Relaxed structures from a DFT study of B on Si's site next to Ga on Si's site in Si (Fd-3m)

They can include metastable forms and reference structures, such as a clean host or a free molecule. Learned potentials proposed many of the starting structures, and made any amorphous part.

A periodic cell (BGaSi254), relaxed in HSEsol:
256
Lattice="-10.831 10.831 10.831 10.831 -10.831 10.831 10.831 10.831 -10.831" pbc="T T T"
Si 9.475 9.477 -9.476
Si 8.122 10.832 -8.123
Si 12.181 9.474 -6.769
Si 6.768 14.892 -6.764
Si 8.112 8.122 -5.423
Si 13.536 8.122 -5.414
Si 5.42 10.832 -5.409
Si 5.413 16.23 -5.394
Si 14.891 4.063 -4.059
Si 6.765 6.767 -4.064
Si 12.178 6.769 -4.062
Si 4.06 9.477 -4.061
Si 9.463 9.476 -4.073
Si 6.778 12.183 -4.048
Si 4.061 14.881 -4.048
Si 16.247 2.712 -2.705
Si 8.118 5.413 -2.71
Si 13.533 5.419 -2.704
Si 5.414 8.122 -2.709
Si 10.809 8.124 -2.724
Si 2.706 10.831 -2.707
Si 8.138 10.831 -2.69
Si 5.416 13.531 -2.697
Si 4.058 1.353 -1.354
Si 14.892 1.355 -1.354
Si 6.765 4.059 -1.356
Si 12.178 4.06 -1.353
Si 4.061 6.76 -1.363
Si 9.471 6.766 -1.357
Si 6.769 9.476 -1.353
Si 12.153 9.477 -1.373
Si 14.873 6.784 -1.339
Si 4.059 12.181 -1.348
Si -0.002 0 0.001
Si 5.412 -0.002 0
Si 2.706 2.708 0.001
Si 8.112 2.7 -0.001
Si 13.537 2.709 0
Si 5.414 5.414 0
Si 10.809 5.399 0.001
Si 2.705 8.117 -0.006
Si 8.12 8.121 -0.002
Si 13.449 8.119 -0.004
Si 5.414 10.829 0.003
Si 2.705 13.545 -0.005
Si 5.415 16.245 0.001
Si 0.006 16.256 -0.001
Si 9.475 -1.353 1.354
Si 6.763 1.35 1.355
Si 1.353 1.353 1.355
Si 12.181 1.354 1.351
Si 17.6 1.355 1.353
Si 4.06 4.062 1.355
Si 9.463 4.05 1.354
Si 14.888 4.063 1.358
Si 1.351 6.768 1.353
Si 6.768 6.77 1.354
Si 12.153 6.75 1.354
Si -1.357 9.481 1.358
Si 4.059 9.474 1.351
Si 9.477 9.473 1.351
Si 1.352 12.188 1.351
Si 6.769 12.184 1.356
Si -1.344 14.905 1.354
Si 4.06 14.893 1.354
Si 1.356 17.606 1.355
Si 10.829 -2.707 2.709
Si 16.242 -2.708 2.706
Si 2.709 -0.002 2.71
Si 8.122 0 2.709
Si 13.54 0.002 2.706
Si -0.002 2.708 2.71
Si 5.419 2.714 2.71
Si 10.829 2.709 2.708
Si 16.246 2.709 2.709
Si -2.713 5.419 2.713
Si 2.706 5.416 2.708
Si 8.139 5.433 2.708
Si 13.537 5.423 2.708
Si -0.003 8.122 2.709
Si 5.414 8.126 2.706
Si 10.865 8.169 2.709
Si 2.704 10.829 2.706
Si 8.124 10.828 2.706
Si -0.003 13.539 2.708
Si 5.413 13.539 2.708
Si 2.706 16.247 2.709
Si -0.008 18.949 2.71
Si 4.061 -4.063 4.063
Si 9.477 -4.064 4.063
Si 14.889 -4.063 4.062
Si 6.769 -1.355 4.063
Si 12.184 -1.353 4.062
Si 17.594 -1.353 4.058
Si -1.355 1.354 4.063
Si 4.063 1.357 4.063
Si 9.476 1.355 4.062
Si 14.894 1.354 4.065
Si 1.353 4.061 4.063
Si 6.778 4.074 4.06
Si 12.185 4.065 4.06
Si 14.891 6.75 4.093
Si -1.354 6.769 4.067
Si 4.059 6.775 4.058
Si 9.503 6.798 4.057
Si -4.044 9.477 4.093
Si 1.352 9.474 4.065
Si 6.769 9.479 4.062
Si -1.359 12.183 4.06
Si 4.059 12.184 4.061
Si 1.351 14.892 4.062
Si -1.368 17.59 4.06
Si 5.415 -5.413 5.42
Si 8.119 -2.709 5.421
Si 13.537 -2.707 5.416
Si -0.001 0 5.417
Si 5.415 0.001 5.417
Si 10.829 0.001 5.417
Si -2.707 2.706 5.421
Si 2.707 2.708 5.417
Si 8.124 2.712 5.414
Si 13.538 2.709 5.416
Si 0 5.413 5.421
Si 5.416 5.425 5.408
Si 10.834 5.424 5.412
Si -2.693 8.124 5.437
Si 2.705 8.118 5.422
Si 8.125 8.124 5.412
Si -0.003 10.83 5.416
Si 5.413 10.832 5.416
Si -2.718 13.535 5.412
Si 2.705 13.539 5.417
Si -0.006 16.244 5.415
Si 12.188 6.798 6.742
Si 9.497 9.473 6.749
Si -4.092 12.18 6.743
Si 9.477 -6.771 6.769
Si 6.761 -4.055 6.78
Si 12.183 -4.064 6.769
Si 4.057 -1.351 6.771
Si 9.474 -1.354 6.772
Si 1.354 1.352 6.773
Si 6.768 1.359 6.769
Si 12.184 1.355 6.769
Si -1.352 4.058 6.776
Si 4.061 4.075 6.758
Si 9.479 4.068 6.766
Si -4.06 6.766 6.774
Si 1.355 6.759 6.782
Si 6.771 6.773 6.768
Si -6.767 9.473 6.769
Si -1.344 9.476 6.783
Si 4.06 9.477 6.77
Si 1.351 12.184 6.769
Si 6.771 12.185 6.769
Si -1.362 14.889 6.766
Si 8.119 -5.412 8.127
Si 13.536 -5.43 8.109
Si 5.403 -2.697 8.14
Si 10.825 -2.709 8.126
Si 2.706 0 8.131
Si 8.119 0.005 8.127
Si 0.003 2.704 8.132
Si 5.413 2.728 8.107
Si 10.831 2.712 8.121
Si -2.707 5.413 8.128
Si 2.707 5.399 8.141
Si 8.124 5.419 8.121
Si 13.537 5.433 8.107
Si -5.414 8.121 8.126
Si 0.006 8.121 8.134
Si 5.415 8.124 8.122
Si 10.834 8.124 8.12
Si -8.122 10.828 8.122
Si -2.726 10.831 8.107
Si 2.706 10.832 8.124
Si 8.137 10.832 8.109
Si -5.418 13.535 8.12
Si -0.006 13.537 8.121
Si 9.477 -9.477 9.475
Si 6.762 -6.759 9.484
Si 12.183 -6.771 9.475
Si 9.465 -4.055 9.484
Si 12.183 -1.355 9.477
Si 6.754 -1.335 9.492
Si -1.328 1.349 9.507
Si 4.06 1.384 9.458
Si 9.477 1.359 9.478
Si 1.357 4.034 9.506
Si -4.06 4.059 9.481
Si 6.771 4.066 9.474
Si 12.185 4.074 9.467
Si -6.77 6.77 9.477
Si -1.353 6.766 9.481
Si 4.061 6.769 9.478
Si 9.478 6.772 9.475
Si -9.478 9.479 9.477
Si -4.063 9.477 9.477
Si 1.356 9.478 9.483
Si 6.777 9.477 9.468
Si -1.368 12.183 9.468
Si 8.12 -8.119 10.83
Si 5.403 -5.399 10.843
Si 10.825 -5.413 10.83
Si 8.106 -2.697 10.842
Si 10.828 0.001 10.831
Si 5.418 0.088 10.827
Si -2.706 2.704 10.833
Si 8.138 2.728 10.832
Si 0.003 5.412 10.833
Si 5.416 5.417 10.829
Si -8.122 8.126 10.831
Si -2.707 8.122 10.832
Si 2.708 8.123 10.834
Si 8.123 8.123 10.83
Si -0.007 10.832 10.826
Si 5.421 10.832 10.825
Si 0.034 0.001 10.877
Si 2.705 2.673 10.877
Ga 4.135 -1.428 12.11
Si 9.474 -6.768 12.186
Si 6.754 -4.047 12.204
Si 6.787 1.384 12.185
Si -1.334 4.04 12.181
Si 4.064 4.061 12.182
Si -4.054 6.76 12.185
Si 1.353 6.768 12.187
Si 6.767 6.769 12.185
Si -6.767 9.473 12.186
Si 4.064 9.478 12.181
Si 1.486 1.221 12.301
Si 8.115 0 13.539
Si 0.029 2.677 13.536
Si 5.369 2.673 13.54
Si -2.694 5.401 13.54
Si 2.709 5.413 13.536
Si 8.105 5.399 13.539
Si -5.41 8.117 13.541
Si 5.418 -2.711 13.627
B 2.456 0.251 13.79
Si 1.485 -1.238 14.761
Si 3.945 1.221 14.76
Si -1.344 1.347 14.886
Si 6.739 4.034 14.888
Si -4.061 4.06 14.893
Si 1.359 4.05 14.886
Si 2.705 -2.662 16.212
Si 0.029 -0.003 16.217
Si 5.369 0.001 16.212
Si -2.705 2.706 16.245
Si 2.71 2.677 16.216
Si 0 5.411 16.245
Si 5.413 5.412 16.243
Si 1.359 1.347 17.589
Si 4.064 4.04 17.58
Si 0.001 2.706 18.95

A periodic cell (BGaSi254, charge -1, net moment 1 μB), relaxed in HSEsol:
256
Lattice="-10.831 10.831 10.831 10.831 -10.831 10.831 10.831 10.831 -10.831" pbc="T T T"
Si 9.476 9.477 -9.477
Si 8.122 10.832 -8.123
Si 12.182 9.474 -6.767
Si 10.827 5.414 -5.415
Si 8.114 8.122 -5.421
Si 5.42 10.833 -5.409
Si 5.411 16.237 -5.402
Si 14.889 4.07 -4.053
Si 6.765 6.764 -4.065
Si 12.18 6.769 -4.059
Si 4.061 9.476 -4.061
Si 9.467 9.475 -4.069
Si 4.063 14.885 -4.052
Si 6.78 12.183 -4.048
Si 10.827 2.708 -2.709
Si 16.248 2.714 -2.705
Si 8.12 5.414 -2.709
Si 13.539 5.431 -2.692
Si 5.416 8.122 -2.709
Si 10.817 8.127 -2.717
Si 2.706 10.831 -2.707
Si 8.142 10.833 -2.689
Si 5.416 13.533 -2.699
Si 14.893 1.357 -1.354
Si 6.765 4.057 -1.359
Si 12.18 4.064 -1.354
Si 4.061 6.761 -1.362
Si 9.475 6.766 -1.357
Si 6.772 9.475 -1.352
Si 12.168 9.463 -1.355
Si 4.061 12.181 -1.349
Si 0 0 -0.001
Si 2.707 2.707 -0.001
Si 8.114 2.702 -0.001
Si 13.539 2.713 0.001
Si 5.416 5.414 -0.001
Si 10.817 5.406 0.004
Si 2.706 8.118 -0.005
Si 8.128 8.124 0.001
Si 5.417 10.829 0.003
Si 2.705 13.545 -0.005
Si 0.005 16.255 -0.001
Si 12.168 6.767 1.34
Si 4.063 -1.356 1.354
Si 9.476 -1.355 1.354
Si 14.894 -1.354 1.352
Si 1.352 1.355 1.354
Si 6.764 1.35 1.354
Si 12.182 1.356 1.351
Si 17.6 1.357 1.353
Si 4.061 4.062 1.353
Si 9.467 4.054 1.352
Si 14.888 4.07 1.358
Si 1.351 6.769 1.353
Si 6.772 6.771 1.352
Si 4.061 9.475 1.352
Si 9.492 9.474 1.351
Si 1.351 12.187 1.351
Si 6.774 12.183 1.357
Si -1.347 14.902 1.352
Si 4.062 14.893 1.354
Si 1.357 17.605 1.354
Si 10.831 -2.709 2.708
Si 2.708 -0.001 2.71
Si 8.122 0 2.709
Si 13.539 0.002 2.708
Si -0.005 2.712 2.708
Si 5.42 2.714 2.71
Si 10.832 2.711 2.708
Si 16.245 2.713 2.708
Si 2.706 5.416 2.708
Si 8.142 5.434 2.71
Si 13.539 5.435 2.707
Si -0.005 8.124 2.708
Si 5.417 8.126 2.706
Si 10.884 8.172 2.714
Si 2.705 10.83 2.708
Si 8.134 10.828 2.705
Si -0.004 13.538 2.708
Si 5.417 13.538 2.708
Si 2.707 16.247 2.709
Si -0.007 18.949 2.71
Si 4.062 -4.062 4.065
Si 9.478 -4.065 4.064
Si 6.769 -1.355 4.065
Si 12.183 -1.354 4.063
Si 17.595 -1.354 4.058
Si -1.353 1.354 4.064
Si 4.064 1.356 4.064
Si 9.478 1.356 4.062
Si 14.895 1.356 4.064
Si -4.062 4.064 4.066
Si 1.354 4.06 4.064
Si 6.78 4.075 4.06
Si 12.19 4.071 4.057
Si -1.357 6.769 4.066
Si 4.061 6.774 4.058
Si 9.51 6.803 4.053
Si -4.06 9.463 4.078
Si 1.351 9.474 4.064
Si 6.774 9.48 4.06
Si -1.364 12.18 4.057
Si 4.061 12.186 4.063
Si 1.351 14.891 4.062
Si -1.367 17.589 4.06
Si 5.417 -5.413 5.422
Si 2.708 -2.707 5.421
Si 8.12 -2.71 5.422
Si 13.538 -2.709 5.415
Si 0.001 0 5.419
Si 5.414 -0.001 5.421
Si 10.826 0 5.42
Si -2.707 2.708 5.419
Si 2.707 2.707 5.419
Si 8.124 2.711 5.416
Si 13.538 2.711 5.415
Si -0.001 5.414 5.419
Si 5.416 5.424 5.41
Si 10.835 5.426 5.411
Si -2.698 8.127 5.429
Si 2.705 8.118 5.422
Si 8.13 8.126 5.412
Si -0.004 10.831 5.415
Si 5.417 10.831 5.415
Si -2.718 13.534 5.411
Si 2.707 13.543 5.42
Si 12.193 6.803 6.736
Si 9.501 9.481 6.745
Si -4.096 12.176 6.736
Si 9.477 -6.77 6.769
Si 6.761 -4.054 6.783
Si 12.182 -4.065 6.768
Si 9.468 -1.351 6.778
Si 4.057 -1.35 6.778
Si 1.359 1.349 6.779
Si 6.769 1.358 6.772
Si 12.185 1.356 6.768
Si -1.35 4.057 6.777
Si 4.063 4.071 6.762
Si 9.481 4.069 6.765
Si -4.059 6.766 6.771
Si 1.355 6.758 6.783
Si 6.774 6.773 6.766
Si -1.347 9.475 6.779
Si 4.062 9.477 6.77
Si 1.351 12.184 6.768
Si 6.772 12.187 6.768
Si -1.362 14.888 6.765
Si 8.12 -5.413 8.126
Si 13.538 -5.43 8.109
Si 5.405 -2.698 8.146
Si 10.824 -2.71 8.126
Si 2.708 -0.001 8.143
Si 8.107 -0.001 8.139
Si 0.004 2.703 8.134
Si 5.411 2.721 8.114
Si 10.83 2.711 8.122
Si -2.707 5.414 8.126
Si 2.705 5.396 8.142
Si 8.124 5.418 8.122
Si 13.536 5.434 8.104
Si -5.417 8.124 8.118
Si 0.005 8.122 8.132
Si 5.416 8.122 8.122
Si 10.834 8.126 8.116
Si -2.727 10.833 8.104
Si 2.707 10.832 8.124
Si 8.137 10.831 8.109
Si -5.418 13.535 8.116
Si 9.478 -9.475 9.474
Si 6.761 -6.756 9.485
Si 12.182 -6.771 9.474
Si 9.464 -4.054 9.485
Si 4.036 -4.028 9.511
Si 12.182 -1.355 9.477
Si 6.735 -1.329 9.511
Si -1.321 1.345 9.511
Si 4.075 1.37 9.475
Si 9.474 1.358 9.477
Si 1.362 4.028 9.511
Si -4.057 4.057 9.481
Si 6.772 4.063 9.474
Si 12.186 4.075 9.466
Si -6.768 6.771 9.474
Si -1.35 6.764 9.481
Si 4.063 6.766 9.479
Si 9.481 6.773 9.472
Si -4.064 9.475 9.474
Si 1.357 9.477 9.482
Si 6.777 9.477 9.469
Si -6.773 12.183 9.472
Si -1.367 12.183 9.466
Si 8.12 -8.117 10.829
Si 5.405 -5.393 10.841
Si 10.824 -5.413 10.829
Si 8.1 -2.698 10.841
Si 10.826 0 10.832
Si -2.701 2.704 10.834
Si 8.133 2.721 10.835
Si -5.415 5.414 10.83
Si 0.003 5.408 10.834
Si 5.414 5.41 10.832
Si -8.122 8.126 10.829
Si -2.707 8.122 10.83
Si 2.709 8.121 10.834
Si 8.124 8.122 10.83
Si -5.419 10.829 10.829
Si -0.007 10.833 10.826
Si 5.42 10.832 10.826
Si 2.673 -2.667 10.872
Si 0.053 0.006 10.88
Si 5.374 0.034 10.872
Si 2.701 2.655 10.88
Si 9.468 -6.761 12.188
Si 6.735 -4.028 12.21
Si 9.468 -1.35 12.189
Si 6.771 1.37 12.171
Si -1.33 4.037 12.189
Si 4.064 4.046 12.182
Si -4.054 6.761 12.185
Si 1.356 6.764 12.188
Si 6.767 6.766 12.183
Ga 3.918 -1.21 12.329
Si 1.505 1.202 12.326
Si 8.107 -5.4 13.538
Si 8.103 -0.001 13.538
Si 0.043 2.664 13.52
Si 5.366 2.655 13.545
Si -2.694 5.401 13.539
Si 2.71 5.404 13.536
Si 8.104 5.396 13.541
Si -5.411 8.118 13.54
Si 5.412 8.121 13.537
Si 5.374 -2.667 13.573
B 2.595 0.112 13.651
Si 1.505 -1.213 14.741
Si 3.92 1.202 14.741
Si 4.075 -4.063 14.909
Si -1.333 1.348 14.887
Si 1.359 4.04 14.887
Si 6.735 4.028 14.884
Si -4.058 4.06 14.895
Si 4.058 6.764 14.891
Si 2.701 -2.659 16.194
Si 0.043 -0.019 16.203
Si 5.366 0.006 16.194
Si -2.7 2.703 16.242
Si 2.726 2.664 16.203
Si 0.004 5.407 16.242
Si 5.413 5.408 16.243
Si 4.064 -1.357 17.585
Si 1.359 1.348 17.579
Si 4.057 4.037 17.576
Si 2.71 -0.003 18.943
Si 0.004 2.703 18.946
Si 1.356 -1.351 20.303

A periodic cell (BGaSi254, charge -2), relaxed in HSEsol:
256
Lattice="-10.831 10.831 10.831 10.831 -10.831 10.831 10.831 10.831 -10.831" pbc="T T T"
Si 9.477 9.477 -9.478
Si 10.834 8.126 -8.121
Si 8.122 10.832 -8.123
Si 9.483 6.772 -6.768
Si 6.775 9.475 -6.763
Si 10.835 5.421 -5.408
Si 8.137 8.125 -5.402
Si 9.477 4.062 -4.061
Si 6.771 6.767 -4.06
Si 4.061 9.476 -4.062
Si 6.765 12.186 -4.068
Si 14.89 4.073 -4.05
Si 12.187 6.773 -4.049
Si 9.498 9.474 -4.039
Si 10.835 2.715 -2.702
Si 16.249 2.71 -2.708
Si 2.711 5.41 -2.712
Si 8.131 5.421 -2.702
Si 13.549 5.437 -2.685
Si 5.418 8.124 -2.705
Si 10.87 8.137 -2.666
Si 2.705 10.831 -2.707
Si 8.119 10.834 -2.714
Si 5.412 13.552 -2.722
Si 2.703 16.24 -2.704
Si 9.483 1.355 -1.35
Si 14.891 1.358 -1.352
Si 6.771 4.063 -1.355
Si 4.06 6.768 -1.355
Si 6.774 9.476 -1.352
Si 4.063 12.191 -1.36
Si 9.475 12.176 -1.358
Si 1.352 14.886 -1.35
Si 12.187 4.074 -1.349
Si 9.489 6.775 -1.348
Si 5.417 0.003 -0.003
Si 10.834 0.001 0.003
Si 16.245 0 0.001
Si 2.708 2.706 -0.004
Si 8.137 2.721 0.002
Si 13.542 2.717 0.004
Si 5.418 5.417 0.001
Si 10.87 5.457 0.015
Si 2.706 8.124 0.001
Si 8.136 8.131 0.008
Si 5.418 10.834 -0.002
Si 2.705 13.534 0.003
Si 2.704 18.951 -0.003
Si 12.244 6.84 1.343
Si 4.06 -1.353 1.352
Si 9.477 -1.355 1.354
Si 14.891 -1.356 1.355
Si 1.35 1.357 1.354
Si 6.775 1.36 1.352
Si 12.187 1.358 1.355
Si 17.598 1.358 1.355
Si 4.061 4.061 1.353
Si 9.498 4.084 1.351
Si 14.892 4.081 1.354
Si 1.349 6.77 1.355
Si 6.774 6.771 1.354
Si 4.062 9.478 1.355
Si 9.504 9.479 1.356
Si 1.348 12.182 1.355
Si 6.776 12.183 1.355
Si 4.062 14.892 1.354
Si 1.347 17.594 1.352
Si 5.414 -2.707 2.709
Si 16.248 -2.711 2.711
Si 2.705 0.001 2.709
Si 8.122 0 2.709
Si 13.536 0 2.71
Si -0.007 2.714 2.707
Si 5.412 2.703 2.709
Si 10.832 2.714 2.711
Si 16.242 2.717 2.704
Si 2.705 5.415 2.708
Si 8.119 5.409 2.712
Si 13.537 5.439 2.709
Si -0.011 8.127 2.704
Si 5.418 8.121 2.711
Si 10.845 8.12 2.729
Si 2.706 10.832 2.71
Si 8.136 10.828 2.705
Si -0.007 13.536 2.711
Si 5.418 13.538 2.707
Si -2.702 16.249 2.712
Si 2.706 16.246 2.709
Si 4.06 -4.061 4.066
Si 1.356 -1.353 4.067
Si 6.767 -1.353 4.066
Si 12.181 -1.355 4.065
Si -1.355 1.355 4.065
Si 4.06 1.351 4.066
Si 9.476 1.356 4.064
Si 14.891 1.358 4.059
Si 1.351 4.062 4.065
Si 6.765 4.055 4.063
Si 12.188 4.072 4.058
Si -1.367 6.773 4.058
Si 4.063 6.763 4.068
Si 9.475 6.764 4.053
Si 1.348 9.478 4.059
Si 6.776 9.477 4.06
Si -1.365 12.18 4.058
Si 4.061 12.188 4.065
Si 1.35 14.893 4.064
Si 5.418 -5.416 5.418
Si 2.711 -2.704 5.426
Si 8.123 -2.711 5.418
Si 13.539 -2.712 5.415
Si 0.001 0.002 5.422
Si 5.411 -0.004 5.425
Si 10.824 -0.002 5.422
Si 16.242 0.001 5.412
Si -2.714 2.715 5.411
Si 2.704 2.706 5.422
Si 8.117 2.703 5.423
Si 13.535 2.714 5.414
Si -0.008 5.421 5.411
Si 5.412 5.401 5.429
Si 10.828 5.417 5.418
Si -2.751 8.137 5.375
Si 2.705 8.126 5.412
Si 8.127 8.119 5.416
Si 13.516 8.12 5.401
Si -0.007 10.833 5.414
Si 5.418 10.83 5.415
Si -2.71 13.54 5.418
Si 2.708 13.545 5.422
Si -5.412 16.241 5.416
Si 14.895 4.084 6.748
Si -1.378 9.474 6.748
Si 6.765 -4.058 6.775
Si 12.182 -4.066 6.768
Si 4.061 -1.354 6.789
Si 9.465 -1.352 6.781
Si 1.357 1.349 6.78
Si 6.764 1.35 6.782
Si 12.182 1.356 6.77
Si 4.064 4.04 6.792
Si -1.355 4.062 6.769
Si 9.476 4.061 6.77
Si -4.068 6.775 6.757
Si 1.352 6.772 6.763
Si 6.77 6.766 6.771
Si 12.193 6.764 6.771
Si 4.062 9.477 6.769
Si 9.488 9.483 6.758
Si -4.058 12.176 6.771
Si 1.35 12.186 6.77
Si 6.772 12.186 6.768
Si 8.124 -5.417 8.122
Si 5.418 -2.711 8.143
Si 10.828 -2.711 8.123
Si 2.706 0.001 8.147
Si 8.1 -0.012 8.146
Si -0.003 2.709 8.125
Si 10.822 2.703 8.129
Si -2.714 5.421 8.115
Si 2.703 5.418 8.117
Si 8.117 5.406 8.129
Si -5.424 8.131 8.11
Si -0.014 8.125 8.109
Si 5.414 8.12 8.126
Si 10.83 8.119 8.118
Si -2.702 10.834 8.127
Si 2.706 10.832 8.124
Si 8.127 10.826 8.119
Si -5.412 13.538 8.118
Si 5.4 2.667 8.165
Si 6.765 -6.764 9.481
Si 12.182 -6.771 9.473
Si 9.47 -4.058 9.481
Si 4.039 -4.019 9.52
Si 1.412 -1.365 9.548
Si 12.18 -1.353 9.479
Si 6.726 -1.332 9.52
Si 4.072 1.294 9.548
Si 9.463 1.35 9.481
Si 6.763 4.048 9.483
Si -4.061 4.062 9.475
Si 1.362 4.063 9.473
Si -6.769 6.771 9.471
Si -1.356 6.767 9.475
Si 4.061 6.763 9.479
Si 9.475 6.766 9.476
Si -4.064 9.476 9.471
Si 1.347 9.475 9.471
Si 6.77 9.478 9.476
Si -6.771 12.183 9.47
Si 8.123 -8.121 10.828
Si 5.418 -5.396 10.828
Si 10.828 -5.416 10.828
Si 8.103 -2.711 10.828
Si 0.014 0.021 10.829
Si 10.82 -0.004 10.835
Si -2.703 2.707 10.827
Si 2.685 2.693 10.829
Si 8.08 2.667 10.846
Si -5.417 5.417 10.828
Si -0.001 5.41 10.827
Si 5.407 5.401 10.839
Si 10.817 5.401 10.834
Si -2.71 8.124 10.828
Si 2.703 8.12 10.829
Si 8.12 8.12 10.832
Si 2.886 -2.559 10.98
Si 5.266 -0.18 10.98
B 4.126 -1.42 12.119
Si 9.465 -6.758 12.187
Si 6.726 -4.019 12.207
Si 9.457 -1.354 12.185
Si 1.398 1.309 12.197
Si 6.698 1.294 12.174
Si -1.343 4.05 12.191
Si 4.058 4.034 12.187
Si 9.453 4.04 12.182
Si -4.061 6.768 12.186
Si 1.355 6.762 12.186
Si 6.767 6.763 12.184
Ga 2.9 -0.193 13.346
Si 5.266 -2.559 13.359
Si 8.1 -5.394 13.527
Si 8.098 0.001 13.54
Si 0.028 2.679 13.514
Si -2.704 5.41 13.535
Si 2.71 5.401 13.536
Si 0 8.119 13.538
Si 5.417 2.692 13.56
Si 4.072 -3.991 14.833
Si 6.698 -1.365 14.833
Si 1.398 -1.342 14.848
Si 4.048 1.309 14.848
Si 6.764 -6.757 14.889
Si -1.335 1.35 14.889
Si 1.357 4.042 14.889
Si -4.059 4.06 14.894
Si 6.773 4.063 14.884
Si -1.353 6.765 14.894
Si 4.06 6.762 14.891
Si 5.4 -5.374 16.206
Si 0.028 -0.025 16.218
Si 5.417 0.021 16.232
Si -2.698 2.7 16.239
Si 2.731 2.679 16.218
Si 0.006 5.405 16.239
Si 4.058 -1.352 17.573
Si 1.357 1.35 17.581
Si 4.055 4.05 17.589
Si -1.353 4.059 17.599
Si 2.71 -0.003 18.941
Si 0.006 2.7 18.944
Si 1.355 -1.354 20.301
Si -1.353 1.355 20.304
Si 0 -0.001 21.658
